Relaxed structures from a DFT study of [Al(NMe2)3]2 adsorbed on α-cristobalite SiO2(101) with 4.9 single silanols per nm²

They can include metastable forms and reference structures, such as a clean host or a free molecule. Learned potentials proposed many of the starting structures, and made any amorphous part.

A slab (Al2C12H52N6O64Si32), relaxed in r2SCAN+rVV10 with the first 40 atoms held:
168
Lattice="12.8567 0 0 -2.0524 12.6918 0 0 0 32" pbc="T T F"
H 7.08 2.814 5
H 3.353 5.987 5
H -0.375 9.16 5
H 8.755 12.333 5
H 1.73 0.184 5.474
H 10.859 3.357 5.474
H 7.132 6.53 5.474
H 3.405 9.703 5.474
O 5.86 1.102 6.332
O 2.133 4.275 6.332
O 11.262 7.448 6.332
O 7.535 10.621 6.332
Si 6.589 2.542 6.355
Si 2.862 5.715 6.355
Si -0.866 8.888 6.355
Si 8.264 12.061 6.355
Si 2.254 0.294 6.843
O 9.267 0.518 6.773
Si 11.383 3.467 6.843
O 5.539 3.691 6.773
Si 7.656 6.64 6.843
O 1.812 6.864 6.773
Si 3.929 9.813 6.843
O 10.941 10.037 6.773
O 0 2.816 6.898
O 9.129 5.989 6.898
O 5.402 9.162 6.898
O 1.675 12.335 6.898
Si 5.232 0.017 7.345
O 2.383 1.84 7.29
Si 1.505 3.19 7.345
O 11.512 5.013 7.29
Si 10.634 6.363 7.345
O 7.785 8.186 7.29
Si 6.907 9.536 7.345
O 4.058 11.358 7.29
O 7.806 2.577 7.414
O 4.078 5.75 7.414
O 0.351 8.923 7.414
O 9.48 12.096 7.414
Si 5.374 4.89 7.844
Si 9.106 1.723 7.852
O 10.41 2.674 7.863
O 6.678 5.844 7.865
Si 1.652 8.065 7.853
O 2.953 9.021 7.863
Si 10.782 11.239 7.855
O -0.775 12.195 7.863
O 5.264 0.675 8.811
O 1.527 3.828 8.827
O 10.675 6.966 8.839
O 6.892 10.165 8.836
O 5.136 4.28 9.318
O 8.922 1.181 9.363
O 1.47 7.497 9.353
O 10.606 10.678 9.362
Si 4.58 0.409 10.238
O 0.035 2.189 10.234
O 1.754 11.678 10.197
Si 0.845 3.594 10.264
O 9.156 5.37 10.292
Si 10.004 6.747 10.287
O 5.476 8.524 10.32
Si 6.255 9.944 10.305
O 3.532 1.596 10.562
O -0.153 4.812 10.604
O 9.028 8.004 10.566
O 5.254 11.157 10.671
Si 5.631 4.482 10.841
Si 9.37 1.417 10.899
Si 1.941 7.712 10.889
Si 11.073 10.901 10.899
O 7.092 3.834 11.046
O 3.4 7.077 11.145
O 10.833 0.789 11.176
O 5.769 6.048 11.197
O -0.307 10.313 11.167
O 9.481 2.974 11.319
O 2.068 9.28 11.258
O -1.694 12.471 11.271
O 5.726 0.441 11.37
Si 12.384 1.156 11.378
O 1.992 3.562 11.406
Si 8.593 4.334 11.409
O 11.146 6.74 11.431
Si 4.952 7.429 11.401
O 7.451 9.951 11.398
Si 1.252 10.664 11.364
Si 3.322 2.702 11.725
Si 8.779 9.092 11.736
O 8.314 0.64 11.842
O 4.58 3.712 11.807
Si -0.358 5.916 11.781
O 0.87 6.965 11.835
Si 5.006 12.306 11.796
O 10.026 10.119 11.852
O -0.253 1.844 12.847
O 8.699 5.077 12.833
O 1.519 11.385 12.809
O 5.163 7.978 12.914
H 0.665 1.895 13.147
O 3.047 1.943 13.145
O 8.481 8.317 13.138
H 2.432 11.332 13.132
H 3.279 1.004 13.173
H -0.623 4.234 13.207
O -0.475 5.185 13.222
H 8.795 7.403 13.188
H 6.071 8.171 13.178
O 4.702 11.694 13.245
H 8.276 4.731 13.702
H 5.997 5.337 13.792
H 8.543 2.097 13.871
H 5.96 3.584 13.943
H 7.126 10.575 13.895
H 10.175 1.423 13.95
H 9.937 3.171 14.038
H 5.31 11.883 14.053
C 9.522 2.206 14.34
H 8.035 12.039 14.259
H 6.513 1.445 14.416
C 6.105 4.507 14.5
C 7.431 11.246 14.705
H 7.558 6.634 14.816
N 7.434 4.547 15.118
H 5.285 4.604 15.227
H 5.091 10.036 15.154
H 5.1 1.99 15.332
H 5.621 0.298 15.407
C 5.973 1.333 15.356
H 8.072 10.663 15.38
N 6.248 11.799 15.373
C 7.673 5.908 15.627
N 9.417 2.123 15.816
H 11.446 1.529 15.944
C 5.453 10.701 15.947
H 8.685 6.004 16.026
H 11.185 3.268 16.13
C 10.776 2.281 16.374
Al 7.947 3.277 16.383
H 6.968 6.195 16.419
Al 8.474 0.555 16.518
N 6.837 1.652 16.519
H 4.579 11.095 16.473
H 6.024 10.095 16.661
H 10.761 2.149 17.454
H 7.771 10.946 17.512
C 6.014 1.491 17.736
H 5.126 2.129 17.686
H 5.675 0.455 17.834
N 8.166 3.984 18.026
H 6.076 4.28 18.099
N 9.064 0.112 18.158
H 10.26 4.128 18.194
C 7.71 11.56 18.41
H 6.585 1.754 18.623
C 6.98 4.511 18.671
C 9.353 4.463 18.695
H 9.383 5.565 18.727
H 7.023 5.606 18.776
H 8.741 11.739 18.754
H 8.629 1.915 19.152
H 7.215 10.961 19.191
C 9.085 0.941 19.343
H 10.116 1.125 19.69
H 6.839 4.098 19.683
H 9.404 4.115 19.739
H 8.554 0.466 20.183

A slab (Al2C12H52N6O64Si32), relaxed in r2SCAN+rVV10 with the first 40 atoms held:
168
Lattice="12.8567 0 0 -2.0524 12.6918 0 0 0 32" pbc="T T F"
H 7.08 2.814 5
H 3.353 5.987 5
H -0.375 9.16 5
H 8.755 12.333 5
H 1.73 0.184 5.474
H 10.859 3.357 5.474
H 7.132 6.53 5.474
H 3.405 9.703 5.474
O 5.86 1.102 6.332
O 2.133 4.275 6.332
O 11.262 7.448 6.332
O 7.535 10.621 6.332
Si 6.589 2.542 6.355
Si 2.862 5.715 6.355
Si -0.866 8.888 6.355
Si 8.264 12.061 6.355
Si 2.254 0.294 6.843
O 9.267 0.518 6.773
Si 11.383 3.467 6.843
O 5.539 3.691 6.773
Si 7.656 6.64 6.843
O 1.812 6.864 6.773
Si 3.929 9.813 6.843
O 10.941 10.037 6.773
O 0 2.816 6.898
O 9.129 5.989 6.898
O 5.402 9.162 6.898
O 1.675 12.335 6.898
Si 5.232 0.017 7.345
O 2.383 1.84 7.29
Si 1.505 3.19 7.345
O 11.512 5.013 7.29
Si 10.634 6.363 7.345
O 7.785 8.186 7.29
Si 6.907 9.536 7.345
O 4.058 11.358 7.29
O 7.806 2.577 7.414
O 4.078 5.75 7.414
O 0.351 8.923 7.414
O 9.48 12.096 7.414
Si 5.372 4.892 7.85
Si 1.653 8.068 7.847
Si 9.105 1.723 7.858
O 10.412 2.67 7.864
O 6.68 5.84 7.866
O 2.954 9.023 7.862
Si 10.779 11.237 7.856
O -0.775 12.192 7.864
O 5.269 0.663 8.819
O 1.524 3.814 8.832
O 10.673 6.959 8.844
O 6.947 10.17 8.826
O 5.111 4.329 9.341
O 1.471 7.505 9.347
O 8.905 1.193 9.374
O 10.584 10.666 9.356
Si 4.582 0.395 10.245
O 5.527 8.448 10.212
O 1.724 11.683 10.19
O 0.076 2.155 10.271
Si 0.866 3.572 10.281
O 9.221 5.28 10.267
Si 10.017 6.689 10.293
Si 6.288 9.877 10.264
O 3.571 1.601 10.588
O -0.135 4.788 10.624
O 8.999 7.909 10.6
O 5.239 11.06 10.6
Si 9.356 1.363 10.922
Si 5.636 4.493 10.861
Si 1.954 7.732 10.875
Si 11.048 10.856 10.898
O 7.101 3.844 10.987
O 10.836 0.765 11.149
O 3.42 7.107 11.117
O -0.324 10.267 11.132
O 5.77 6.043 11.297
O 2.079 9.299 11.253
Si 1.22 10.66 11.349
O -1.713 12.42 11.294
O 5.738 0.375 11.377
Si 12.384 1.119 11.398
O 9.425 2.899 11.424
O 2.033 3.574 11.403
Si 8.599 4.301 11.413
O 11.163 6.703 11.435
Si 4.972 7.444 11.366
O 7.44 9.892 11.398
Si 5 12.192 11.728
O 8.32 0.498 11.824
Si 3.346 2.704 11.752
O 4.617 3.703 11.847
Si -0.318 5.915 11.782
O 0.893 6.981 11.82
Si 8.762 9.019 11.755
O 10.015 10.042 11.841
O 8.652 5.105 12.8
O 5.191 8.163 12.815
O 1.449 11.387 12.797
O -0.28 1.795 12.87
H 2.349 11.319 13.146
H 3.261 1.006 13.201
H 0.628 1.861 13.192
O 3.046 1.948 13.164
O -0.351 5.232 13.248
H 8.66 7.315 13.184
H 6.086 8.093 13.178
O 8.445 8.26 13.16
O 4.638 11.477 13.151
H -0.675 4.329 13.315
H 4.982 10.587 13.295
H 6.495 2.957 13.488
H 10.545 3.347 13.827
H 8.807 4.726 13.767
H 8.037 2.188 13.9
H 6.532 1.254 13.958
C 6.979 2.235 14.151
H 8.729 0.246 14.342
H 6.127 5.474 14.507
H 10.53 6.005 14.547
H 10.387 0.043 14.916
C 10.288 3.356 14.894
H 6.673 7.081 15.003
H 9.909 2.362 15.141
H 4.905 3.477 15.065
N 9.306 4.397 15.205
H 7.144 11.456 15.174
C 7.276 12.552 15.162
C 9.963 5.695 15.43
C 6.155 6.17 15.353
H 11.217 3.498 15.462
N 6.787 2.617 15.561
H 5.117 6.458 15.577
H 9.212 6.457 15.648
H 4.816 1.816 15.682
C 5.329 2.776 15.789
Al 7.807 4.108 16.249
H 10.669 5.654 16.27
N 8.96 0.455 16.427
N 6.826 5.59 16.498
H 5.133 3.167 16.787
Al 7.527 1.424 16.944
H 7.456 7.477 17.233
H 5.178 11.384 17.229
H 10.815 0.116 17.411
H 3.416 11.283 17.367
H 10.204 2.667 17.466
H 7.62 11.459 17.497
C 7.692 12.559 17.496
C 6.952 6.554 17.566
C 4.323 11.713 17.82
N 6.311 0.471 17.872
N 8.165 3.08 17.864
H 5.971 6.857 17.964
H 4.214 0.508 18.161
C 9.585 3.059 18.271
H 7.533 6.151 18.398
H 9.401 0.206 18.478
H 9.928 4.067 18.529
C 5.145 0.885 18.616
H 5.059 1.969 18.673
H 6.345 3.736 18.746
H 4.415 11.274 18.826
C 7.353 3.447 19.044
H 9.727 2.423 19.15
H 5.165 0.505 19.65
H 7.799 4.299 19.566
H 7.288 2.611 19.747

A slab (Al2C12H52N6O64Si32), relaxed in r2SCAN+rVV10 with the first 40 atoms held:
168
Lattice="12.8567 0 0 -2.0524 12.6918 0 0 0 32" pbc="T T F"
H 7.08 2.814 5
H 3.353 5.987 5
H -0.375 9.16 5
H 8.755 12.333 5
H 1.73 0.184 5.474
H 10.859 3.357 5.474
H 7.132 6.53 5.474
H 3.405 9.703 5.474
O 5.86 1.102 6.332
O 2.133 4.275 6.332
O 11.262 7.448 6.332
O 7.535 10.621 6.332
Si 6.589 2.542 6.355
Si 2.862 5.715 6.355
Si -0.866 8.888 6.355
Si 8.264 12.061 6.355
Si 2.254 0.294 6.843
O 9.267 0.518 6.773
Si 11.383 3.467 6.843
O 5.539 3.691 6.773
Si 7.656 6.64 6.843
O 1.812 6.864 6.773
Si 3.929 9.813 6.843
O 10.941 10.037 6.773
O 0 2.816 6.898
O 9.129 5.989 6.898
O 5.402 9.162 6.898
O 1.675 12.335 6.898
Si 5.232 0.017 7.345
O 2.383 1.84 7.29
Si 1.505 3.19 7.345
O 11.512 5.013 7.29
Si 10.634 6.363 7.345
O 7.785 8.186 7.29
Si 6.907 9.536 7.345
O 4.058 11.358 7.29
O 7.806 2.577 7.414
O 4.078 5.75 7.414
O 0.351 8.923 7.414
O 9.48 12.096 7.414
Si 9.109 1.719 7.848
O 10.406 2.679 7.864
Si 5.379 4.893 7.854
O 6.68 5.849 7.863
Si 1.651 8.064 7.852
O 2.952 9.021 7.863
Si 10.779 11.236 7.85
O -0.776 12.193 7.864
O 5.222 0.65 8.834
O 1.513 3.842 8.819
O 10.635 7.007 8.825
O 6.943 10.182 8.819
O 8.94 1.123 9.337
O 1.462 7.478 9.345
O 10.58 10.645 9.34
O 5.207 4.326 9.358
O 0.051 2.199 10.248
O 5.462 8.534 10.222
Si 6.245 9.95 10.247
Si 4.566 0.436 10.293
Si 0.838 3.615 10.262
O 9.181 5.376 10.281
Si 9.971 6.79 10.275
O 1.709 11.724 10.3
O 5.222 11.161 10.547
O 3.58 1.666 10.649
O -0.176 4.827 10.6
O 8.963 8.006 10.616
Si 9.404 1.354 10.87
Si 5.675 4.557 10.894
Si 1.941 7.707 10.877
Si 11.063 10.873 10.869
O 3.412 7.097 11.128
O -0.338 10.233 11.118
O 10.872 0.753 11.165
O 9.511 2.925 11.214
O 7.135 3.933 11.174
O 2.059 9.277 11.224
O -1.652 12.446 11.199
O 5.802 6.126 11.251
O 5.743 0.438 11.406
Si 12.428 1.126 11.369
O 2.001 3.642 11.384
Si 8.688 4.301 11.397
O 11.141 6.818 11.393
Si 4.955 7.494 11.365
O 7.389 9.983 11.393
Si 1.2 10.634 11.396
Si -0.396 5.954 11.746
Si 5.017 12.259 11.722
O 8.335 0.572 11.799
Si 3.332 2.811 11.772
O 4.606 3.804 11.845
O 0.889 6.932 11.833
Si 8.722 9.139 11.752
O 9.99 10.138 11.834
O -0.165 1.757 12.848
O 5.168 8.193 12.823
O 8.942 4.916 12.882
O 1.359 11.233 12.894
O 4.749 11.513 13.137
H 0.752 1.743 13.161
O 2.947 2.179 13.218
H 9.863 4.918 13.181
O -0.773 5.263 13.172
H 6.061 8.142 13.192
O 8.364 8.456 13.187
H 2.252 11.314 13.249
H 5.043 10.602 13.252
H -0.244 4.529 13.499
H 8.872 7.691 13.472
H 3.595 1.651 13.699
H 7.582 12.066 13.721
H 8.656 1.888 13.828
H 10.413 2.101 13.961
H 5.033 0.586 14.115
H 6.114 2.771 14.065
H 9.162 12.689 14.219
C 9.49 1.956 14.528
C 8.188 12.351 14.587
H 6.532 10.356 15.009
C 5.231 0.555 15.206
C 6.282 2.665 15.151
H 9.349 2.839 15.155
H 8.352 11.477 15.216
H 12.139 2.527 15.254
H 4.926 9.674 15.342
N 9.595 0.735 15.369
H 7.162 3.259 15.393
N 6.434 1.279 15.535
H 3.263 12.192 15.47
H 4.346 0.967 15.722
H 5.42 3.135 15.651
C 5.815 10.142 15.803
H 12.066 4.173 15.915
Al 7.858 0.383 16.215
C 12.228 3.111 16.173
H 6.268 9.368 16.446
H 0.419 3.028 16.512
N 5.469 11.327 16.547
Al 10.414 1.078 17.113
H 3.606 10.489 17.12
N 11.292 2.654 17.171
H 8.447 3.24 17.189
H 9.377 10.298 17.218
H 7.744 10.906 17.547
H -1.552 11.833 17.523
C 4.478 11.005 17.555
N 8.6 1.225 17.849
N 9.259 12.347 17.751
C 8.791 10.985 17.853
C 8.131 2.616 18.025
H 4.103 11.905 18.048
H 0.184 0.797 18.073
H 7.039 2.653 18.098
C 10.646 12.455 18.151
H 11.225 4.435 18.323
H 4.88 10.341 18.338
C 11.467 3.364 18.417
H -0.353 3.304 18.79
H 8.553 3.053 18.934
H 8.869 10.6 18.883
H 6.596 12.149 19.014
C 8.398 0.51 19.123
H 10.824 2.951 19.199
H 10.798 12.127 19.192
H 7.357 0.59 19.454
H 9.032 0.937 19.908
